Relaxed point defects in OsMg8Tl3F27N6H24 (R-3)

Each is one defect in a periodic cell, named by the atoms that it adds and removes. Nearby atoms may have rearranged, and its site needn't be the most stable one. Unless it was free, the lattice is the bulk crystal's, which may come from another functional.

One interstitial N atom (F27H24Mg8N7OsTl3, charge +3), loosely relaxed in r2SCAN:
70
Lattice="-5.01 2.8925 7.0075 -5.01 -2.8925 -7.0075 0 -5.7851 7.0075" pbc="T T T"
F -4.968 -5.376 -3.585
Tl -5.014 -2.846 -3.34
H -5.88 -5.19 -1.232
H -2.598 -2.502 -1.219
F -4.025 -1.492 -1.166
H -6.556 -0.996 -1.248
F -4.272 -4.427 -1.114
F -6.661 -2.754 -1.146
Os -4.968 -8.577 0.036
Mg -4.98 -2.896 0.066
H -3.883 -5.529 0.357
H -8.462 -2.43 0.392
H -2.894 -0.558 0.387
H -7.42 -3.497 1.144
F -0.817 -1.477 1.113
H -4.355 -0.468 1.143
N -3.381 -5.602 1.246
F -5.91 -4.366 1.178
N -8.297 -2.965 1.243
F -3.261 -2.923 1.237
F -5.809 -1.415 1.201
N -3.381 -0.138 1.177
F -6.017 -7.349 1.273
F -8.402 -0.1 1.307
H -3.103 -4.634 1.46
H -3.991 -5.93 2.005
H -8.22 -2.328 2.04
H -2.951 -0.463 2.054
Mg -6.687 -5.721 2.442
Mg -6.708 -0.12 2.393
Mg -1.625 -2.852 2.472
F -4.97 -5.787 3.486
Tl -4.984 -2.921 3.507
F -2.496 -1.319 3.499
F -5.014 0.213 3.539
F -7.419 -4.3 3.576
F -2.463 -4.28 3.615
F -7.49 -1.414 3.557
Mg -8.39 -2.862 4.57
Mg -3.32 -5.756 4.667
Mg -3.282 0.004 4.725
H -7.014 -5.315 5.026
H -1.861 -3.459 5.031
H -6.114 0.088 5.086
N -6.576 -5.755 5.847
H -5.619 -5.382 5.936
F -4.178 -4.377 5.882
F -6.752 -2.867 5.902
N -1.736 -2.851 5.855
H -2.544 -2.22 5.925
F -4.132 -1.386 5.88
N -6.708 -0.098 5.895
F -1.624 -5.834 5.984
H -6.863 -1.115 5.962
F -4.202 1.484 5.987
N -9.235 -4.439 6.279
H -7.092 -5.512 6.689
H -1.702 -3.422 6.699
H -6.25 0.251 6.739
Mg -5.023 -2.859 6.856
H -3.328 -4.907 8.096
H -7.566 -3.299 8.149
F -5.863 -4.36 8.232
F -3.467 -3.021 8.301
F -5.71 -1.641 8.421
H -4.077 -0.704 8.409
Tl -5.015 -3.363 9.99
F -7.188 -4.155 10.489
F -2.83 -4.15 10.573
F -4.867 -1.811 11.241

One interstitial N atom (F27H24Mg8N7OsTl3, charge -1), loosely relaxed in r2SCAN:
70
Lattice="-5.01 2.8925 7.0075 -5.01 -2.8925 -7.0075 0 -5.7851 7.0075" pbc="T T T"
Os -4.888 -3.042 -6.551
Tl -5.073 -2.889 -3.439
H -2.816 -2.732 -1.469
H -5.797 -5.156 -1.292
F -4.263 -4.229 -1.313
F -6.706 -3.006 -1.295
F -4.291 -1.395 -1.109
H -6.834 -0.435 -0.495
H -1.617 -2.422 -0.379
Mg -5.243 -2.637 0.148
H -3.731 -6.164 0.178
H -2.771 0.05 0.287
F -6.834 -1.402 0.593
H -3.379 -4.699 0.969
F -1.356 -1.631 0.98
N -8.436 0.339 1.039
N -3.392 -5.735 1.054
H -7.642 -3.605 1.104
F -3.432 -3.145 1.142
F -5.948 -7.176 1.219
F -5.984 -4.262 1.15
N -8.506 -3.074 1.237
N -3.192 0.22 1.205
H -3.987 -0.434 1.378
H -3.996 -5.984 1.841
F -5.007 -1.35 1.814
H -8.308 -2.323 1.896
H -2.51 0.024 1.927
Mg -6.516 -0.038 2.237
Mg -1.822 -2.959 2.338
Mg -6.744 -5.677 2.367
F -7.516 -1.364 3.344
F -5.022 -5.784 3.433
F -7.528 -4.213 3.426
F -0.093 -2.769 3.387
F -2.532 -7.193 3.51
F -2.587 -1.461 3.472
F -7.553 -7.16 3.572
F -2.511 -4.343 3.618
Tl -4.985 -2.971 3.617
F -5.055 0.221 3.747
Mg -8.348 -2.687 4.498
Mg -3.395 -5.841 4.705
Mg -3.348 -0.066 4.692
H -6.879 -6.182 4.852
H -1.778 -3.441 5.019
H -6.233 0.238 4.999
F -9.063 -3.981 5.611
N -6.8 -5.583 5.676
H -5.908 -5.084 5.669
H -7.595 -4.927 5.691
F -6.658 -2.734 5.822
N -6.854 -0.044 5.767
F -1.768 -5.834 5.914
F -4.227 -4.369 5.884
N -1.591 -2.892 5.864
F -4.121 -1.506 5.888
H -6.754 -1.055 5.923
H -2.425 -2.338 6.082
F -4.292 1.269 6.143
H -1.369 -3.53 6.633
Mg -5.037 -2.882 7.039
H -3.761 0.247 7.355
F -5.829 -4.293 8.189
F -3.375 -2.881 8.214
H -3.478 -4.587 8.28
H -7.465 -3.203 8.254
F -5.885 -1.505 8.252
H -4.256 -0.773 8.577
Tl -5.059 -2.819 10.78

One interstitial N atom (F27H24Mg8N7OsTl3, charge -3), loosely relaxed in r2SCAN:
70
Lattice="-5.01 2.8925 7.0075 -5.01 -2.8925 -7.0075 0 -5.7851 7.0075" pbc="T T T"
Tl -5.049 -2.958 -3.324
H -2.719 -2.815 -1.249
H -6.619 -1.035 -1.17
H -5.173 -4.836 -1.092
N -4.269 -4.322 -1.134
F -6.765 -2.745 -1.068
F -4.225 -1.372 -1.138
H -3.769 -4.701 -0.307
H -1.473 -2.32 -0.201
Mg -5.058 -2.859 0.113
Os -0.042 -0.007 0.071
H -2.844 -0.118 0.373
H -7.872 -3.596 0.472
H -8.712 -2.173 0.471
H -3.678 -6.511 0.678
N -8.476 -2.996 1.025
N -3.361 -5.684 1.172
F -0.965 -1.549 1.242
F -5.772 -1.303 1.225
H -4.298 -0.432 1.153
F -8.226 -0.012 1.169
N -3.379 0.024 1.239
F -5.991 -7.204 1.276
F -3.386 -2.742 1.266
F -5.974 -4.258 1.356
H -4.093 -5.46 1.834
H -7.95 -2.744 1.913
H -2.882 -0.394 2.029
Mg -6.739 -5.798 2.413
Mg -1.759 -2.963 2.406
Mg -6.666 0.164 2.419
F -7.266 -2.548 3.112
F -2.373 -6.856 3.49
F -2.545 -1.426 3.512
F -2.59 1.363 3.53
F -5.103 -5.755 3.602
F -2.542 -4.297 3.594
Tl -4.947 -2.917 3.555
F -5.032 0.026 3.614
F -7.651 -4.735 3.766
F -7.703 -0.477 3.831
Mg -3.429 -5.749 4.693
Mg -8.356 -2.873 4.668
Mg -3.332 -0.052 4.71
H -7.13 -5.394 5.103
H -1.739 -3.452 5.084
H -6.176 0.181 5.189
F -6.614 -2.871 5.815
F -4.166 1.381 5.833
N -6.692 -5.803 5.947
F -4.295 -4.403 5.939
F -9.133 -4.326 5.858
N -1.722 -2.882 5.917
F -4.245 -1.454 5.88
F -1.871 -5.856 5.976
H -2.656 -2.511 6.017
N -6.74 -0.023 6.015
H -5.761 -5.396 6.069
H -6.614 -1.01 6.252
H -1.553 -3.5 6.7
H -7.271 -5.616 6.771
Mg -5.066 -2.918 7.06
F -5.813 -4.309 8.241
F -5.828 -1.455 8.231
F -3.439 -2.939 8.279
H -4.329 -0.6 8.266
H -3.487 -4.754 8.395
H -7.578 -3.075 8.737
F -5.026 -0.065 10.434
Tl -5.041 -2.844 10.679

One interstitial N atom (F27H24Mg8N7OsTl3, charge +2, atomic moments summing to 0.9 μB), loosely relaxed in r2SCAN:
70
Lattice="-5.01 2.8925 7.0075 -5.01 -2.8925 -7.0075 0 -5.7851 7.0075" pbc="T T T"
F -4.92 -5.228 -3.78
Tl -5.026 -2.8 -3.329
H -2.594 -2.53 -1.262
H -5.901 -5.198 -1.207
H -6.573 -0.995 -1.243
F -4.284 -4.441 -1.144
F -6.671 -2.781 -1.135
F -4.042 -1.485 -1.14
Os -4.965 -8.629 0.081
Mg -4.984 -2.901 0.065
H -3.809 -5.588 0.345
H -8.383 -2.455 0.344
H -2.915 -0.45 0.387
H -7.406 -3.55 1.13
F -0.923 -1.491 1.061
F -5.893 -4.386 1.172
N -8.265 -2.989 1.204
F -3.292 -2.926 1.232
F -5.81 -1.413 1.198
H -4.376 -0.449 1.152
N -3.413 -0.091 1.201
F -6.018 -7.374 1.271
N -3.346 -5.602 1.255
H -3.105 -4.618 1.438
F -8.424 -0.201 1.372
H -3.983 -5.906 2
H -8.189 -2.34 1.99
H -2.975 -0.457 2.055
Mg -6.713 -5.754 2.426
Mg -1.617 -2.858 2.428
Mg -6.67 -0.058 2.414
F -4.978 -5.777 3.478
Tl -5.009 -2.913 3.532
F -7.445 -1.438 3.538
F -2.493 -1.369 3.494
F -7.447 -4.336 3.556
F -2.424 -4.321 3.592
F -5.009 0.094 3.593
Mg -8.433 -2.851 4.508
Mg -3.331 -5.775 4.661
Mg -3.292 -0.027 4.697
H -7.026 -5.313 5.033
H -1.841 -3.47 5.034
H -6.101 0.055 5.06
N -6.57 -5.754 5.843
F -1.587 -5.808 5.931
H -5.607 -5.394 5.899
F -4.18 -4.394 5.878
F -6.739 -2.867 5.866
N -1.753 -2.863 5.861
H -2.577 -2.25 5.922
F -4.128 -1.434 5.881
H -6.853 -1.144 5.933
N -6.707 -0.125 5.865
F -4.189 1.454 5.987
N -9.152 -4.5 6.381
H -7.038 -5.482 6.704
H -1.725 -3.439 6.702
H -6.266 0.227 6.716
Mg -5.04 -2.894 6.942
H -3.396 -4.852 8.197
F -5.961 -4.333 8.2
H -7.515 -3.291 8.227
F -3.419 -3.015 8.268
F -5.723 -1.512 8.337
H -4.078 -0.693 8.349
Tl -5.041 -3.163 10.204
F -7.374 -4.263 10.532
F -2.661 -4.241 10.594
F -4.865 -1.407 11.442

One interstitial N atom (F27H24Mg8N7OsTl3, charge -2, atomic moments summing to 0.9 μB), loosely relaxed in r2SCAN:
70
Lattice="-5.01 2.8925 7.0075 -5.01 -2.8925 -7.0075 0 -5.7851 7.0075" pbc="T T T"
Tl -5.027 -2.803 -3.548
H -2.806 -2.606 -1.498
H -5.853 -5.147 -1.334
F -4.284 -4.205 -1.296
F -6.716 -3.046 -1.332
F -4.301 -1.382 -1.127
H -6.841 -0.493 -0.48
H -3.567 -6.164 0.132
Mg -5.191 -2.674 0.093
F -6.761 -1.513 0.605
Os -9.612 -0.421 0.595
F -1.223 -1.721 0.949
H -3.398 -4.722 1.025
N -3.465 -5.755 1.074
F -3.368 -3.161 1.096
N -2.986 0.276 1.126
N -8.552 -3.167 1.234
N -8.28 0.353 1.203
F -5.965 -6.792 1.289
F -5.969 -4.115 1.254
H -8.856 -2.123 1.271
H -3.738 -0.425 1.315
H -7.563 -3.242 1.456
H -4.309 -6.032 1.581
F -4.837 -1.307 1.688
H -2.266 0.176 1.829
Mg -6.418 -0.168 2.16
Mg -1.814 -2.971 2.344
Mg -6.816 -5.562 2.415
F -0.113 -2.784 3.423
F -7.454 -1.372 3.399
F -2.578 -1.447 3.433
F -2.611 -7.103 3.548
F -5.121 -5.672 3.549
F -7.575 -4.175 3.506
F -7.597 -7.131 3.579
F -2.579 -4.293 3.605
Tl -5.001 -2.902 3.594
F -5.08 0.147 3.683
Mg -8.401 -2.67 4.514
Mg -3.346 -0.053 4.648
Mg -3.481 -5.771 4.698
H -6.94 -6.179 4.872
H -6.237 0.198 4.95
H -1.72 -3.6 5.184
N -6.852 -5.613 5.718
H -5.976 -5.088 5.697
F -9.088 -3.992 5.658
N -6.87 -0.023 5.726
F -1.844 -5.781 5.78
H -7.665 -4.98 5.779
F -6.701 -2.732 5.848
F -4.297 -4.328 5.891
N -1.595 -2.908 5.924
F -4.143 -1.536 5.873
H -6.857 -1.038 5.887
F -4.316 1.182 5.929
H -2.468 -2.387 6.035
H -6.576 0.46 6.584
H -1.333 -3.385 6.812
Mg -5.104 -2.898 7.082
H -2.555 -5.65 7.204
H -3.681 -0.604 7.284
H -3.347 -4.554 8.197
F -5.762 -4.349 8.218
F -3.451 -2.85 8.246
F -5.942 -1.543 8.273
H -7.664 -3.265 8.55
H -4.121 -0.821 8.865
Tl -5.151 -2.885 10.813

One interstitial Mg atom (F27H24Mg9N6OsTl3, charge +2), loosely relaxed in r2SCAN:
70
Lattice="-5.01 2.8925 7.0075 -5.01 -2.8925 -7.0075 0 -5.7851 7.0075" pbc="T T T"
Tl -4.783 -2.532 -4.122
F -7.497 -1.448 -3.498
F -5.074 -5.687 -3.406
Mg -5.792 -4.245 -2.385
H -6.37 -0.937 -1.551
F -6.62 -2.971 -1.25
H -2.631 -2.501 -1.335
F -4.294 -4.338 -1.215
F -4.171 -1.526 -1.219
H -5.993 -5.76 -0.702
Os -5.002 -8.636 0.017
Mg -4.97 -2.802 0.101
H -3.719 -6.237 0.36
H -8.498 -2.271 0.389
H -2.806 -0.168 0.355
H -3.122 -4.751 0.858
H -7.479 -3.454 1.021
F -8.112 0.039 1
F -5.981 -7.045 1.059
N -3.277 -5.724 1.133
F -5.914 -4.272 1.114
F -0.876 -1.58 1.094
H -4.258 -0.472 1.147
F -3.319 -2.951 1.154
N -8.317 -2.884 1.191
F -5.749 -1.373 1.184
N -3.347 0 1.213
H -3.89 -5.712 1.956
H -8.147 -2.312 2.027
H -2.826 -0.366 2.009
Mg -1.69 -3.001 2.239
Mg -6.754 -5.706 2.333
Mg -6.584 0.043 2.325
F -4.98 -5.77 3.383
F -7.534 -1.423 3.444
F -2.526 -7.211 3.451
F -7.524 -4.321 3.54
Tl -5.015 -2.898 3.528
F -2.461 -4.312 3.577
F -2.377 -1.444 3.561
F -5.014 0.03 3.554
Mg -3.394 -5.824 4.665
Mg -8.211 -2.862 4.666
Mg -3.401 0.078 4.662
H -7.109 -5.306 5.013
H -1.935 -3.566 5.018
H -6.132 0.203 4.973
N -6.593 -5.776 5.762
F -4.241 -4.38 5.846
F -4.047 -1.46 5.836
N -6.692 0.02 5.809
F -1.817 -5.812 5.931
H -5.717 -5.261 5.933
F -9.172 -4.144 5.878
N -1.917 -3.072 5.931
F -6.65 -2.769 5.853
F -4.056 1.396 5.93
H -2.617 -2.295 5.954
H -6.71 -0.996 5.958
H -7.159 -5.802 6.62
H -2.269 -3.742 6.622
H -6.275 0.484 6.626
Mg -5.016 -2.883 7.031
F -5.841 -4.257 8.229
F -3.389 -2.933 8.218
F -5.747 -1.444 8.214
H -3.487 -4.776 8.349
H -4.123 -0.601 8.321
H -7.388 -3.284 8.353
Tl -5.016 -2.903 10.574

One interstitial Mg atom (F27H24Mg9N6OsTl3, charge +1, atomic moments summing to 0.9 μB), loosely relaxed in r2SCAN:
70
Lattice="-5.01 2.8925 7.0075 -5.01 -2.8925 -7.0075 0 -5.7851 7.0075" pbc="T T T"
Tl -4.622 -2.639 -4.434
F -7.525 -1.439 -3.468
F -5.08 -5.648 -3.397
Mg -5.675 -4.026 -2.489
H -6.321 -0.914 -1.554
H -2.67 -2.495 -1.395
F -4.299 -4.357 -1.186
F -6.638 -2.995 -1.205
F -4.291 -1.587 -1.249
H -5.988 -5.76 -0.857
Mg -4.97 -2.855 0.126
H -2.82 -0.08 0.275
H -3.671 -6.293 0.363
H -8.514 -2.228 0.451
H -3.084 -4.797 0.876
F -6.136 -7.044 0.992
H -7.504 -3.463 1.013
F -0.99 -1.572 1.048
N -3.257 -5.769 1.147
F -5.93 -4.278 1.144
F -3.308 -3.01 1.138
F -7.733 -0.172 1.082
N -8.316 -2.871 1.228
H -4.177 -0.518 1.176
N -3.313 0.043 1.179
F -5.561 -1.433 1.303
H -3.91 -5.747 1.938
H -2.712 -0.262 1.941
H -8.081 -2.318 2.06
Mg -6.786 -5.737 2.335
Mg -1.712 -2.974 2.257
Mg -6.437 0.036 2.393
F -5.03 -5.791 3.34
F -2.522 -4.313 3.507
F -7.439 -1.471 3.516
F -7.54 -4.324 3.554
Tl -5.008 -2.918 3.557
F -2.351 -1.413 3.586
F -4.961 0.055 3.632
Mg -3.528 -5.882 4.599
Mg -8.212 -2.867 4.695
Mg -3.37 0.096 4.728
H -1.998 -3.558 4.938
H -6.128 0.225 5.016
H -7.192 -5.348 5.058
F -2.093 -5.858 5.794
N -6.609 -5.778 5.778
F -4.321 -4.343 5.82
N -6.74 0.038 5.812
H -5.767 -5.198 5.913
F -9.142 -4.121 5.9
N -1.933 -3.085 5.855
F -6.661 -2.753 5.904
H -2.607 -2.299 5.913
F -4.073 -1.435 5.863
H -6.753 -0.976 5.966
F -4.043 1.419 5.98
H -2.228 -3.767 6.559
H -6.38 0.522 6.648
H -7.123 -5.856 6.684
Os -0.06 -5.704 6.978
Mg -5.011 -2.847 7.059
F -3.407 -2.869 8.228
F -5.751 -1.411 8.24
H -3.536 -4.751 8.323
F -5.748 -4.219 8.298
H -7.384 -3.332 8.419
H -4.127 -0.575 8.386
F -7.507 -4.334 10.441
Tl -5.099 -2.864 10.7

One interstitial Os atom (F27H24Mg8N6Os2Tl3, charge +1, atomic moments summing to 1 μB), loosely relaxed in r2SCAN:
70
Lattice="-5.01 2.8925 7.0075 -5.01 -2.8925 -7.0075 0 -5.7851 7.0075" pbc="T T T"
F -4.973 -5.365 -3.92
Tl -5.064 -2.797 -3.41
H -2.6 -2.471 -1.409
H -6.084 -5.083 -1.262
F -6.684 -2.899 -1.163
F -4.268 -4.512 -1.096
F -4.097 -1.473 -1.141
H -6.45 -0.642 -0.365
Mg -5.042 -2.895 0.027
Os -4.945 -8.483 0.207
H -8.522 -2.49 0.173
H -2.82 -0.247 0.418
H -7.501 -3.563 0.978
F -1.109 -1.493 0.998
H -4.371 -0.418 1.015
F -5.92 -4.361 1.131
N -8.33 -2.963 1.058
F -5.862 -1.396 1.138
F -3.415 -2.932 1.184
N -3.446 -0.017 1.19
H -3.369 -4.653 1.266
F -6.177 -7.392 1.426
N -3.307 -5.666 1.428
F -8.434 -0.303 1.507
H -8.16 -2.211 1.725
H -3.059 -0.432 2.046
H -3.948 -5.863 2.201
Mg -1.712 -2.864 2.291
Mg -6.748 -5.73 2.376
Mg -6.632 0.08 2.394
F -7.475 -4.248 3.389
F -5.02 -5.757 3.519
Tl -4.993 -2.883 3.498
F -2.54 -1.388 3.459
F -7.337 -1.337 3.509
F -7.556 -7.161 3.62
F -2.477 -7.181 3.58
F -2.436 -4.264 3.602
F -4.989 0.037 3.587
Mg -8.382 -2.731 4.147
Mg -3.32 -5.751 4.706
Mg -3.31 -0.002 4.672
F -9.63 -3.983 4.874
H -6.618 -6.494 4.972
H -1.952 -3.399 4.973
H -6.074 0.066 5.03
H -5.676 -5.287 5.701
N -6.513 -5.877 5.779
H -7.343 -5.263 5.836
F -4.237 -4.328 5.832
N -1.879 -2.813 5.817
F -4.21 -1.412 5.847
N -6.714 -0.022 5.825
F -6.854 -2.805 5.875
H -2.737 -2.251 5.912
F -1.612 -5.603 5.976
H -6.856 -1.019 6.011
F -4.094 1.624 6.028
H -1.793 -3.415 6.635
Os -8.84 -3.709 6.718
H -6.337 0.452 6.659
Mg -5.068 -2.883 7.021
H -7.708 -4.568 7.304
F -5.859 -4.355 8.164
F -3.392 -2.954 8.182
F -5.817 -1.437 8.195
H -3.503 -4.782 8.286
H -4.151 -0.608 8.334
H -7.371 -2.975 8.745
Tl -5.03 -3.022 10.439

One interstitial H atom (F27H25Mg8N6OsTl3, charge +1), loosely relaxed in r2SCAN:
70
Lattice="-5.01 2.8925 7.0075 -5.01 -2.8925 -7.0075 0 -5.7851 7.0075" pbc="T T T"
Os -4.996 -2.875 -6.908
H -4.992 -2.875 -5.342
F -5.004 -5.757 -3.489
F -2.507 -1.444 -3.491
Tl -4.999 -2.887 -3.28
H -5.912 -5.152 -1.355
H -6.48 -0.952 -1.395
H -2.587 -2.535 -1.344
F -4.246 -4.333 -1.185
F -6.631 -2.811 -1.189
F -4.119 -1.504 -1.186
Mg -5.002 -2.882 0.072
H -3.775 -6.117 0.365
H -8.415 -2.317 0.371
H -2.808 -0.186 0.368
F -5.991 -7.041 0.972
F -0.902 -1.65 0.975
F -8.105 0.052 0.967
H -3.228 -4.718 1.103
H -7.478 -3.498 1.095
H -4.293 -0.433 1.099
N -3.328 -5.737 1.202
F -5.921 -4.284 1.195
F -3.326 -2.976 1.197
N -8.308 -2.901 1.203
F -5.755 -1.382 1.196
N -3.365 -0.002 1.205
H -3.916 -5.923 2.023
H -8.17 -2.305 2.028
H -2.909 -0.419 2.024
Mg -6.72 -5.746 2.364
Mg -1.659 -2.936 2.363
Mg -6.62 0.043 2.362
F -4.99 -5.816 3.449
F -7.548 -1.421 3.448
F -2.464 -1.403 3.45
F -7.491 -7.224 3.519
Tl -5 -2.878 3.519
F -7.534 -4.338 3.573
F -2.47 -4.346 3.572
F -4.998 0.043 3.573
Mg -3.354 -5.799 4.66
Mg -8.351 -2.848 4.661
Mg -3.298 0.007 4.662
H -7.041 -5.284 4.988
H -1.894 -3.438 4.981
H -6.085 0.097 4.979
N -6.575 -5.733 5.784
F -6.698 -2.833 5.849
N -1.743 -2.825 5.789
N -6.681 -0.082 5.793
H -5.653 -5.297 5.909
F -4.188 -4.372 5.851
H -2.57 -2.225 5.902
F -4.111 -1.428 5.852
H -6.779 -1.099 5.907
F -1.703 -5.818 5.972
F -9.194 -4.265 5.966
F -4.104 1.445 5.97
H -7.133 -5.606 6.637
H -1.614 -3.388 6.638
H -6.254 0.316 6.637
Mg -5 -2.877 7.01
F -5.853 -4.257 8.231
F -3.38 -2.928 8.235
F -5.768 -1.448 8.231
H -3.452 -4.771 8.331
H -7.419 -3.288 8.32
H -4.143 -0.581 8.321
Tl -5.001 -2.879 10.472

One interstitial H atom (F27H25Mg8N6OsTl3, charge -1), loosely relaxed in r2SCAN:
70
Lattice="-5.01 2.8925 7.0075 -5.01 -2.8925 -7.0075 0 -5.7851 7.0075" pbc="T T T"
Tl -5.076 -2.894 -3.768
F -5.009 -5.759 -3.481
H -6.382 -0.909 -1.648
H -5.854 -5.227 -1.34
H -2.61 -2.432 -1.304
F -4.169 -4.354 -1.212
F -6.648 -2.868 -1.201
F -4.178 -1.505 -1.202
H -4.792 -7.336 -0.625
H -6.924 -0.367 -0.182
Mg -5.007 -2.9 -0.024
Os -0.149 0.056 0.16
H -8.655 -2.335 0.287
H -3.479 -5.111 0.402
H -2.88 -0.081 0.404
H -3.961 -6.728 0.547
H -7.541 -3.441 0.927
N -3.438 -5.924 1.018
F -5.877 -4.344 1.021
N -8.356 -2.854 1.124
H -4.352 -0.448 1.14
F -6.232 -7.142 1.238
F -3.392 -2.987 1.183
F -0.892 -1.812 1.208
F -5.786 -1.397 1.21
F -8.229 -0.041 1.158
N -3.436 0.001 1.268
H -3.898 -5.712 1.908
H -8.095 -2.188 1.852
H -2.954 -0.482 2.036
Mg -6.762 -5.642 2.36
Mg -1.732 -3.04 2.373
Mg -6.631 0.159 2.372
F -7.29 -3.962 3.149
F -5.017 -5.728 3.43
F -7.492 -1.249 3.426
F -2.542 -7.149 3.504
Tl -4.973 -2.836 3.497
F -2.503 -1.401 3.48
F -7.554 -7.105 3.602
F -2.534 -4.331 3.633
F -5.005 0.093 3.592
Mg -8.209 -2.67 4.484
Mg -3.44 -5.799 4.674
Mg -3.298 0.047 4.698
H -1.92 -3.475 5.069
H -6.07 0.311 5.084
F -8.346 -4.328 5.229
H -7.264 -5.224 5.503
F -6.55 -2.597 5.791
N -6.539 -5.866 5.926
F -4.25 -4.335 5.867
N -1.702 -2.861 5.859
F -4.058 -1.407 5.893
H -6.714 -0.951 5.943
N -6.683 0.079 5.868
F -1.972 -5.806 6.031
H -2.492 -2.216 5.991
F -4.135 1.421 5.97
H -5.667 -5.35 6.065
H -1.561 -3.428 6.705
H -6.316 0.474 6.751
Mg -5.002 -2.836 7.048
F -5.888 -4.276 8.16
H -7.473 -3.306 8.182
F -3.428 -2.868 8.257
F -5.852 -1.536 8.278
H -3.541 -4.789 8.495
H -4.12 -0.544 8.46
Tl -4.977 -2.758 10.869

One interstitial Tl atom (F27H24Mg8N6OsTl4, charge +3), loosely relaxed in r2SCAN:
70
Lattice="-5.01 2.8925 7.0075 -5.01 -2.8925 -7.0075 0 -5.7851 7.0075" pbc="T T T"
Tl -4.456 -2.05 -4.576
F -7.431 -1.498 -3.476
Tl -5.453 -3.604 -2.782
H -6.303 -0.915 -1.607
H -2.618 -2.5 -1.251
F -4.151 -1.565 -1.239
F -4.255 -4.42 -1.057
F -6.727 -2.909 -1.059
H -5.985 -5.461 -0.878
Os -4.977 -8.634 0.025
Mg -4.972 -2.878 0.194
H -3.707 -6.076 0.328
H -8.427 -2.318 0.414
H -2.753 -0.226 0.442
H -2.861 -4.699 0.688
F -7.996 -0.149 0.838
F -6.158 -7.086 0.93
N -3.168 -5.6 1.063
H -7.488 -3.506 1.104
F -0.834 -1.518 1.146
H -4.28 -0.484 1.065
F -5.903 -4.328 1.209
N -8.322 -2.92 1.229
F -3.289 -2.913 1.181
F -5.717 -1.424 1.219
N -3.379 -0.018 1.221
H -3.74 -5.365 1.88
H -8.182 -2.335 2.061
H -2.971 -0.382 2.083
Mg -6.838 -5.706 2.326
Mg -1.7 -2.984 2.313
Mg -6.488 -0.034 2.321
F -2.531 -7.207 3.425
F -4.941 -5.807 3.363
F -7.542 -4.337 3.547
F -2.53 -1.466 3.547
F -7.619 -1.369 3.454
F -2.485 -4.37 3.567
Tl -4.997 -2.887 3.57
F -0.053 -2.909 3.61
F -5.017 0.066 3.587
Mg -3.336 -5.767 4.746
Mg -8.259 -2.904 4.673
Mg -3.43 0.061 4.715
H -7.02 -5.267 4.951
H -1.878 -3.419 4.964
H -6.127 0.256 5.008
N -6.505 -5.748 5.694
F -6.662 -2.79 5.828
N -6.679 0.003 5.833
H -5.63 -5.241 5.881
F -4.187 -4.375 5.874
F -9.142 -4.235 5.912
N -1.894 -2.93 5.866
H -2.625 -2.203 5.864
F -4.15 -1.412 5.859
H -6.702 -1.024 5.877
F -1.693 -5.821 5.984
F -4.124 1.471 5.958
H -7.069 -5.778 6.55
H -2.141 -3.601 6.594
H -6.239 0.375 6.681
Mg -5.018 -2.865 7.01
F -5.889 -4.266 8.22
F -3.446 -2.937 8.238
F -5.769 -1.421 8.218
H -3.508 -4.788 8.303
H -7.339 -3.264 8.309
H -4.153 -0.608 8.327
Tl -5.008 -2.857 10.479

One interstitial Tl atom (F27H24Mg8N6OsTl4, charge +1), loosely relaxed in r2SCAN:
70
Lattice="-5.01 2.8925 7.0075 -5.01 -2.8925 -7.0075 0 -5.7851 7.0075" pbc="T T T"
Tl -5.104 -2.781 -3.495
F -4.709 -7.02 -1.346
H -5.938 -5.117 -1.127
F -6.593 -2.948 -1.085
H -2.683 -2.302 -1.07
H -6.378 -1.414 -1.128
F -4.184 -4.354 -0.995
F -4.197 -1.45 -1.007
N -6.642 -0.429 -0.993
H -7.23 -0.406 -0.153
Os -5.098 -8.537 0.128
Mg -5.008 -2.878 0.183
H -8.667 -2.29 0.448
H -2.833 -0.005 0.523
H -7.609 -3.413 1.119
H -4.341 -0.368 1.181
F -6.09 -7.032 1.308
F -3.377 -2.852 1.295
N -8.416 -2.807 1.298
F -5.838 -1.367 1.337
F -0.834 -1.409 1.346
F -8.288 -0.022 1.292
N -3.434 0.081 1.349
F -6.006 -4.227 1.359
Tl -3.706 -5.523 1.753
H -8.176 -2.144 2.042
H -2.995 -0.382 2.154
Mg -1.795 -2.83 2.456
Mg -6.859 -5.635 2.576
Mg -6.697 0.074 2.565
F -0.191 -2.725 3.521
Tl -5.056 -2.718 3.642
F -7.661 -1.356 3.563
F -2.581 -1.318 3.561
F -7.617 -7.121 3.68
F -2.623 -7.122 3.669
F -5.083 0.071 3.724
F -5.2 -5.685 3.771
F -7.618 -4.208 3.812
F -2.604 -4.238 3.754
Mg -8.667 -2.696 4.578
Mg -3.367 0.065 4.777
Mg -3.506 -5.692 4.91
H -7.18 -5.969 5.183
H -1.902 -3.4 5.215
H -6.196 0.71 5.218
H -7.125 -4.14 5.656
F -6.242 -2.177 5.796
N -1.779 -2.771 6.01
H -6.585 -0.708 5.978
N -6.708 0.323 6.007
F -4.14 1.484 6.013
H -5.804 -5.634 6.121
F -1.901 -5.617 6.055
F -4.408 -4.295 6.062
H -2.58 -2.13 6.076
F -3.953 -1.276 6.071
N -7.492 -3.933 6.584
H -7.639 -2.923 6.615
H -8.368 -4.469 6.773
H -1.674 -3.32 6.868
H -6.322 0.702 6.875
Mg -4.891 -2.642 7.151
H -6.782 -4.149 7.326
F -5.833 -4.282 8.421
F -3.428 -2.787 8.421
F -5.882 -1.375 8.371
H -3.57 -4.711 8.554
H -4.22 -0.471 8.58
Tl -5.172 -2.844 10.662
